Relaxed surfaces of Ni9Co2 (Cmcm)

Miller indices refer to the conventional cell with roughly a = 2.4 Å, b = 8.1 Å, c = 23.5 Å. A slab's termination, or an adsorbate's site, needn't be the most stable one. Unless it was free, the lattice is the bulk crystal's, which may come from another functional.

A (010) slab (8 Co and 36 Ni atoms, net moment 39.3 μB), relaxed in RPBE:
44
Lattice="2.4999 0 0 0 23.8893 0 0 0 22.2857" pbc="T T F"
Ni 0 5.972 7.228
Ni 1.25 3.8 7.452
Ni 1.25 8.144 7.452
Ni 0 1.639 7.795
Ni 0 10.306 7.795
Ni 1.25 12.446 8.137
Ni 1.25 23.388 8.137
Ni 0 14.606 8.459
Ni 0 21.228 8.459
Co 1.25 16.747 8.838
Co 1.25 19.087 8.838
Co 0 4.783 9.323
Co 0 7.162 9.323
Ni 1.25 2.679 9.689
Ni 1.25 9.265 9.689
Ni 0 0.529 10.025
Ni 0 11.415 10.025
Ni 1.25 13.571 10.356
Ni 1.25 22.263 10.356
Ni 0 15.745 10.699
Ni 0 20.089 10.699
Ni 1.25 17.917 11.067
Ni 1.25 5.972 11.218
Ni 0 3.8 11.587
Ni 0 8.145 11.587
Ni 1.25 1.626 11.929
Ni 1.25 10.318 11.929
Ni 0 12.474 12.261
Ni 0 23.36 12.261
Ni 1.25 14.624 12.597
Ni 1.25 21.21 12.597
Co 0 16.728 12.963
Co 0 19.106 12.963
Co 1.25 4.802 13.448
Co 1.25 7.142 13.448
Ni 0 2.661 13.827
Ni 0 9.283 13.827
Ni 1.25 0.502 14.149
Ni 1.25 11.443 14.149
Ni 0 13.583 14.49
Ni 0 22.251 14.49
Ni 1.25 15.745 14.834
Ni 1.25 20.089 14.834
Ni 0 17.917 15.058

A (010) slab with H added as an adsorbate (16 Co, 1 H and 72 Ni atoms, net moment 77.6 μB), relaxed in RPBE with the first 50 atoms held:
89
Lattice="4.9999 0 0 0 23.8893 0 0 0 22.2857" pbc="T T F"
Ni 0 5.972 5.978
Ni 2.5 5.972 5.978
Ni 1.25 3.8 6.202
Ni 3.75 3.8 6.202
Ni 1.25 8.144 6.202
Ni 3.75 8.144 6.202
Ni 0 1.639 6.545
Ni 2.5 1.639 6.545
Ni 0 10.306 6.545
Ni 2.5 10.306 6.545
Ni 1.25 12.446 6.887
Ni 3.75 12.446 6.887
Ni 1.25 23.388 6.887
Ni 3.75 23.388 6.887
Ni 0 14.606 7.209
Ni 2.5 14.606 7.209
Ni 0 21.228 7.209
Ni 2.5 21.228 7.209
Co 1.25 16.747 7.588
Co 3.75 16.747 7.588
Co 1.25 19.087 7.588
Co 3.75 19.087 7.588
Co 0 4.783 8.073
Co 2.5 4.783 8.073
Co 0 7.162 8.073
Co 2.5 7.162 8.073
Ni 1.25 2.679 8.439
Ni 3.75 2.679 8.439
Ni 1.25 9.265 8.439
Ni 3.75 9.265 8.439
Ni 0 0.529 8.775
Ni 2.5 0.529 8.775
Ni 0 11.415 8.775
Ni 2.5 11.415 8.775
Ni 1.25 13.571 9.106
Ni 3.75 13.571 9.106
Ni 1.25 22.263 9.106
Ni 3.75 22.263 9.106
Ni 0 15.745 9.449
Ni 2.5 15.745 9.449
Ni 0 20.089 9.449
Ni 2.5 20.089 9.449
Ni 1.25 17.917 9.817
Ni 3.75 17.917 9.817
Ni 1.25 5.972 9.968
Ni 3.75 5.972 9.968
Ni 0 3.8 10.337
Ni 2.5 3.8 10.337
Ni 0 8.145 10.337
Ni 2.5 8.145 10.337
Ni 1.25 1.626 10.676
Ni 3.75 1.639 10.694
Ni 1.25 10.318 10.679
Ni 3.75 10.318 10.679
Ni 0 12.474 11.009
Ni 2.5 12.474 11.009
Ni 2.501 23.361 11.008
Ni 4.999 23.361 11.008
Ni 1.25 14.624 11.346
Ni 3.75 14.624 11.345
Ni 1.25 21.21 11.345
Ni 3.75 21.209 11.344
Co 0 16.727 11.712
Co 2.5 16.727 11.712
Co 0 19.106 11.712
Co 2.5 19.106 11.712
Co 1.25 4.817 12.209
Co 3.75 4.822 12.187
Co 1.25 7.149 12.195
Co 3.75 7.152 12.198
Ni 2.507 2.67 12.609
Ni 4.993 2.67 12.609
Ni 0 9.284 12.579
Ni 2.5 9.284 12.579
Ni 1.25 0.484 12.895
Ni 3.75 0.499 12.893
Ni 1.25 11.443 12.898
Ni 3.75 11.443 12.898
Ni 0 13.582 13.239
Ni 2.5 13.582 13.239
Ni 2.501 22.247 13.239
Ni 4.999 22.247 13.239
H 1.25 3.47 13.421
Ni 1.25 15.743 13.583
Ni 3.75 15.743 13.582
Ni 1.25 20.087 13.583
Ni 3.75 20.088 13.582
Ni 0 17.915 13.806
Ni 2.5 17.915 13.806

A (010) slab with H added as an adsorbate (16 Co, 1 H and 72 Ni atoms, net moment 77.9 μB), relaxed in RPBE with the first 50 atoms held:
89
Lattice="4.9999 0 0 0 23.8893 0 0 0 22.2857" pbc="T T F"
Ni 0 5.972 5.978
Ni 2.5 5.972 5.978
Ni 1.25 3.8 6.202
Ni 3.75 3.8 6.202
Ni 1.25 8.144 6.202
Ni 3.75 8.144 6.202
Ni 0 1.639 6.545
Ni 2.5 1.639 6.545
Ni 0 10.306 6.545
Ni 2.5 10.306 6.545
Ni 1.25 12.446 6.887
Ni 3.75 12.446 6.887
Ni 1.25 23.388 6.887
Ni 3.75 23.388 6.887
Ni 0 14.606 7.209
Ni 2.5 14.606 7.209
Ni 0 21.228 7.209
Ni 2.5 21.228 7.209
Co 1.25 16.747 7.588
Co 3.75 16.747 7.588
Co 1.25 19.087 7.588
Co 3.75 19.087 7.588
Co 0 4.783 8.073
Co 2.5 4.783 8.073
Co 0 7.162 8.073
Co 2.5 7.162 8.073
Ni 1.25 2.679 8.439
Ni 3.75 2.679 8.439
Ni 1.25 9.265 8.439
Ni 3.75 9.265 8.439
Ni 0 0.529 8.775
Ni 2.5 0.529 8.775
Ni 0 11.415 8.775
Ni 2.5 11.415 8.775
Ni 1.25 13.571 9.106
Ni 3.75 13.571 9.106
Ni 1.25 22.263 9.106
Ni 3.75 22.263 9.106
Ni 0 15.745 9.449
Ni 2.5 15.745 9.449
Ni 0 20.089 9.449
Ni 2.5 20.089 9.449
Ni 1.25 17.917 9.817
Ni 3.75 17.917 9.817
Ni 1.25 5.972 9.968
Ni 3.75 5.972 9.968
Ni 0 3.8 10.337
Ni 2.5 3.8 10.337
Ni 0 8.145 10.337
Ni 2.5 8.145 10.337
Ni 1.25 1.624 10.676
Ni 3.75 1.624 10.676
Ni 1.25 10.32 10.676
Ni 3.75 10.32 10.676
Ni 0 12.476 11.009
Ni 2.5 12.477 11.008
Ni 0 23.358 11.009
Ni 2.5 23.357 11.008
Ni 1.25 14.626 11.346
Ni 3.75 14.626 11.346
Ni 1.25 21.208 11.346
Ni 3.75 21.208 11.346
Co 0 16.729 11.713
Co 2.5 16.729 11.713
Co 0 19.105 11.713
Co 2.5 19.105 11.713
Co 1.245 4.795 12.221
Co 3.755 4.795 12.221
Co 1.245 7.15 12.221
Co 3.755 7.15 12.221
Ni 0 2.641 12.573
Ni 2.5 2.659 12.573
Ni 0 9.303 12.573
Ni 2.5 9.286 12.573
Ni 1.252 0.496 12.898
Ni 3.748 0.496 12.898
Ni 1.252 11.449 12.898
Ni 3.748 11.449 12.898
H 0 5.972 12.953
Ni 0 13.587 13.24
Ni 2.5 13.587 13.24
Ni 0 22.247 13.24
Ni 2.5 22.247 13.24
Ni 1.25 15.746 13.584
Ni 3.75 15.746 13.584
Ni 1.25 20.088 13.584
Ni 3.75 20.088 13.584
Ni 0 17.917 13.808
Ni 2.5 17.917 13.809

A (010) slab with H added as an adsorbate (16 Co, 1 H and 72 Ni atoms, net moment 77.4 μB), relaxed in RPBE with the first 50 atoms held:
89
Lattice="4.9999 0 0 0 23.8893 0 0 0 22.2857" pbc="T T F"
Ni 0 5.972 5.978
Ni 2.5 5.972 5.978
Ni 1.25 3.8 6.202
Ni 3.75 3.8 6.202
Ni 1.25 8.144 6.202
Ni 3.75 8.144 6.202
Ni 0 1.639 6.545
Ni 2.5 1.639 6.545
Ni 0 10.306 6.545
Ni 2.5 10.306 6.545
Ni 1.25 12.446 6.887
Ni 3.75 12.446 6.887
Ni 1.25 23.388 6.887
Ni 3.75 23.388 6.887
Ni 0 14.606 7.209
Ni 2.5 14.606 7.209
Ni 0 21.228 7.209
Ni 2.5 21.228 7.209
Co 1.25 16.747 7.588
Co 3.75 16.747 7.588
Co 1.25 19.087 7.588
Co 3.75 19.087 7.588
Co 0 4.783 8.073
Co 2.5 4.783 8.073
Co 0 7.162 8.073
Co 2.5 7.162 8.073
Ni 1.25 2.679 8.439
Ni 3.75 2.679 8.439
Ni 1.25 9.265 8.439
Ni 3.75 9.265 8.439
Ni 0 0.529 8.775
Ni 2.5 0.529 8.775
Ni 0 11.415 8.775
Ni 2.5 11.415 8.775
Ni 1.25 13.571 9.106
Ni 3.75 13.571 9.106
Ni 1.25 22.263 9.106
Ni 3.75 22.263 9.106
Ni 0 15.745 9.449
Ni 2.5 15.745 9.449
Ni 0 20.089 9.449
Ni 2.5 20.089 9.449
Ni 1.25 17.917 9.817
Ni 3.75 17.917 9.817
Ni 1.25 5.972 9.968
Ni 3.75 5.972 9.968
Ni 0 3.8 10.337
Ni 2.5 3.8 10.337
Ni 0 8.145 10.337
Ni 2.5 8.145 10.337
Ni 1.25 1.628 10.678
Ni 3.75 1.628 10.678
Ni 1.249 10.319 10.679
Ni 3.751 10.319 10.679
Ni 0 12.481 11.02
Ni 2.5 12.476 11.007
Ni 0 23.361 11.009
Ni 2.5 23.362 11.009
Ni 1.251 14.626 11.342
Ni 3.749 14.626 11.342
Ni 1.25 21.212 11.345
Ni 3.749 21.212 11.345
Co 0 16.731 11.714
Co 2.5 16.724 11.717
Co 0 19.11 11.709
Co 2.5 19.106 11.712
Co 1.25 4.803 12.198
Co 3.75 4.803 12.198
Co 1.25 7.139 12.197
Co 3.75 7.139 12.197
Ni 0 2.665 12.578
Ni 2.5 2.665 12.578
Ni 0 9.277 12.578
Ni 2.5 9.276 12.577
Ni 1.25 0.506 12.898
Ni 3.75 0.506 12.898
Ni 1.25 11.434 12.895
Ni 3.749 11.434 12.895
Ni 2.5 13.567 13.227
Ni 0 22.257 13.239
Ni 2.5 22.255 13.238
Ni 0 13.571 13.27
Ni 1.254 15.745 13.613
Ni 3.746 15.745 13.613
Ni 1.251 20.096 13.582
Ni 3.749 20.096 13.582
Ni 0 17.936 13.801
Ni 2.5 17.92 13.801
H 0 14.851 14.395

A (010) slab with OH added as an adsorbate (16 Co, 1 H, 72 Ni and 1 O atoms, net moment 78.1 μB), relaxed in RPBE with the first 50 atoms held:
90
Lattice="4.9999 0 0 0 23.8893 0 0 0 22.2857" pbc="T T F"
Ni 0 5.972 5.978
Ni 2.5 5.972 5.978
Ni 1.25 3.8 6.202
Ni 3.75 3.8 6.202
Ni 1.25 8.144 6.202
Ni 3.75 8.144 6.202
Ni 0 1.639 6.545
Ni 2.5 1.639 6.545
Ni 0 10.306 6.545
Ni 2.5 10.306 6.545
Ni 1.25 12.446 6.887
Ni 3.75 12.446 6.887
Ni 1.25 23.388 6.887
Ni 3.75 23.388 6.887
Ni 0 14.606 7.209
Ni 2.5 14.606 7.209
Ni 0 21.228 7.209
Ni 2.5 21.228 7.209
Co 1.25 16.747 7.588
Co 3.75 16.747 7.588
Co 1.25 19.087 7.588
Co 3.75 19.087 7.588
Co 0 4.783 8.073
Co 2.5 4.783 8.073
Co 0 7.162 8.073
Co 2.5 7.162 8.073
Ni 1.25 2.679 8.439
Ni 3.75 2.679 8.439
Ni 1.25 9.265 8.439
Ni 3.75 9.265 8.439
Ni 0 0.529 8.775
Ni 2.5 0.529 8.775
Ni 0 11.415 8.775
Ni 2.5 11.415 8.775
Ni 1.25 13.571 9.106
Ni 3.75 13.571 9.106
Ni 1.25 22.263 9.106
Ni 3.75 22.263 9.106
Ni 0 15.745 9.449
Ni 2.5 15.745 9.449
Ni 0 20.089 9.449
Ni 2.5 20.089 9.449
Ni 1.25 17.917 9.817
Ni 3.75 17.917 9.817
Ni 1.25 5.972 9.968
Ni 3.75 5.972 9.968
Ni 0 3.8 10.337
Ni 2.5 3.8 10.337
Ni 0 8.145 10.337
Ni 2.5 8.145 10.337
Ni 1.249 1.615 10.667
Ni 3.75 1.615 10.667
Ni 1.249 10.33 10.667
Ni 3.75 10.33 10.667
Ni 0 12.482 11.009
Ni 2.5 12.483 11.006
Ni 0 23.352 11.009
Ni 2.5 23.351 11.006
Ni 1.25 14.628 11.345
Ni 3.75 14.628 11.345
Ni 1.25 21.206 11.345
Ni 3.75 21.206 11.345
Co 0 16.73 11.713
Co 2.5 16.73 11.713
Co 0 19.104 11.713
Co 2.5 19.104 11.713
Co 3.712 4.75 12.221
Co 1.288 4.75 12.221
Co 1.288 7.194 12.221
Co 3.712 7.195 12.221
Ni 0 2.608 12.56
Ni 2.5 2.62 12.563
Ni 0 9.337 12.56
Ni 2.5 9.325 12.563
Ni 1.252 0.478 12.899
Ni 3.748 0.478 12.898
Ni 1.252 11.466 12.899
Ni 3.748 11.466 12.898
Ni 0 13.598 13.241
Ni 2.499 13.598 13.241
Ni 0 22.236 13.241
Ni 2.499 22.236 13.241
O 0 5.972 13.388
Ni 1.249 15.751 13.585
Ni 3.749 15.751 13.585
Ni 1.249 20.083 13.585
Ni 3.749 20.083 13.585
Ni 2.499 17.917 13.81
Ni 4.999 17.917 13.81
H 0.002 5.972 14.361

A (010) slab with OH added as an adsorbate (16 Co, 1 H, 72 Ni and 1 O atoms, net moment 78.1 μB), relaxed in RPBE with the first 50 atoms held:
90
Lattice="4.9999 0 0 0 23.8893 0 0 0 22.2857" pbc="T T F"
Ni 0 5.972 5.978
Ni 2.5 5.972 5.978
Ni 1.25 3.8 6.202
Ni 3.75 3.8 6.202
Ni 1.25 8.144 6.202
Ni 3.75 8.144 6.202
Ni 0 1.639 6.545
Ni 2.5 1.639 6.545
Ni 0 10.306 6.545
Ni 2.5 10.306 6.545
Ni 1.25 12.446 6.887
Ni 3.75 12.446 6.887
Ni 1.25 23.388 6.887
Ni 3.75 23.388 6.887
Ni 0 14.606 7.209
Ni 2.5 14.606 7.209
Ni 0 21.228 7.209
Ni 2.5 21.228 7.209
Co 1.25 16.747 7.588
Co 3.75 16.747 7.588
Co 1.25 19.087 7.588
Co 3.75 19.087 7.588
Co 0 4.783 8.073
Co 2.5 4.783 8.073
Co 0 7.162 8.073
Co 2.5 7.162 8.073
Ni 1.25 2.679 8.439
Ni 3.75 2.679 8.439
Ni 1.25 9.265 8.439
Ni 3.75 9.265 8.439
Ni 0 0.529 8.775
Ni 2.5 0.529 8.775
Ni 0 11.415 8.775
Ni 2.5 11.415 8.775
Ni 1.25 13.571 9.106
Ni 3.75 13.571 9.106
Ni 1.25 22.263 9.106
Ni 3.75 22.263 9.106
Ni 0 15.745 9.449
Ni 2.5 15.745 9.449
Ni 0 20.089 9.449
Ni 2.5 20.089 9.449
Ni 1.25 17.917 9.817
Ni 3.75 17.917 9.817
Ni 1.25 5.972 9.968
Ni 3.75 5.972 9.968
Ni 0 3.8 10.337
Ni 2.5 3.8 10.337
Ni 0 8.145 10.337
Ni 2.5 8.145 10.337
Ni 1.238 1.62 10.675
Ni 3.762 1.62 10.675
Ni 1.25 10.323 10.678
Ni 3.751 10.323 10.678
Ni 0 12.476 11.009
Ni 2.5 12.475 11.01
Ni 0 23.345 11.002
Ni 2.5 23.349 11.002
Ni 1.25 14.623 11.345
Ni 3.75 14.623 11.345
Ni 1.25 21.201 11.345
Ni 3.75 21.201 11.345
Co 0 16.725 11.713
Co 2.5 16.725 11.713
Co 0 19.1 11.714
Co 2.5 19.1 11.714
Co 1.308 4.852 12.249
Co 3.691 4.852 12.249
Co 1.265 7.193 12.188
Co 3.737 7.192 12.188
Ni 2.5 2.575 12.524
Ni 0 2.619 12.629
Ni 0 9.295 12.58
Ni 2.5 9.307 12.585
Ni 1.248 0.458 12.893
Ni 3.752 0.458 12.893
Ni 1.25 11.453 12.9
Ni 3.751 11.453 12.9
Ni 0 13.587 13.241
Ni 2.5 13.587 13.241
Ni 0 22.223 13.243
Ni 2.5 22.229 13.242
Ni 1.25 15.741 13.584
Ni 3.75 15.741 13.584
Ni 1.251 20.073 13.587
Ni 3.749 20.073 13.587
O 0 4.333 13.694
Ni 0 17.908 13.81
Ni 2.5 17.908 13.81
H 0.001 4.527 14.645
